Relaxed crystal structures

ScRh2B2 (Fddd), relaxed in r2SCAN:
{"group": "Fddd", "origin": 2, "cell": {"a": 6.454, "b": 8.744, "c": 9.555}, "sites": [["Sc", "8a", 0.125, 0.125, 0.125], ["Rh", "16g", 0.125, 0.125, 0.4865], ["B", "16f", 0.125, 0.4304, 0.125]]}

LuRh2B2 (Fddd), relaxed in r2SCAN:
{"group": "Fddd", "origin": 2, "cell": {"a": 6.227, "b": 8.989, "c": 9.954}, "sites": [["Lu", "8a", 0.125, 0.125, 0.125], ["Rh", "16g", 0.125, 0.125, 0.4907], ["B", "16f", 0.125, 0.4361, 0.125]]}

YRh2Al2 (P4/nmm), relaxed in r2SCAN:
{"group": "P4/nmm", "origin": 2, "cell": {"a": 4.232, "c": 9.879}, "sites": [["Y", "2c", 0.25, 0.25, 0.2379], ["Rh", "2a", 0.75, 0.25, 0], ["Rh", "2c", 0.25, 0.25, 0.6314], ["Al", "2b", 0.75, 0.25, 0.5], ["Al", "2c", 0.25, 0.25, 0.8783]]}

LuIr2B2 (P6222), relaxed in r2SCAN:
{"group": "P6_222", "cell": {"a": 5.453, "c": 8.294}, "sites": [["Lu", "3c", 0.5, 0, 0], ["Ir", "3b", 0, 0, 0.5], ["Ir", "3d", 0.5, 0, 0.5], ["B", "6i", 0.1772, 0.3544, 0]]}
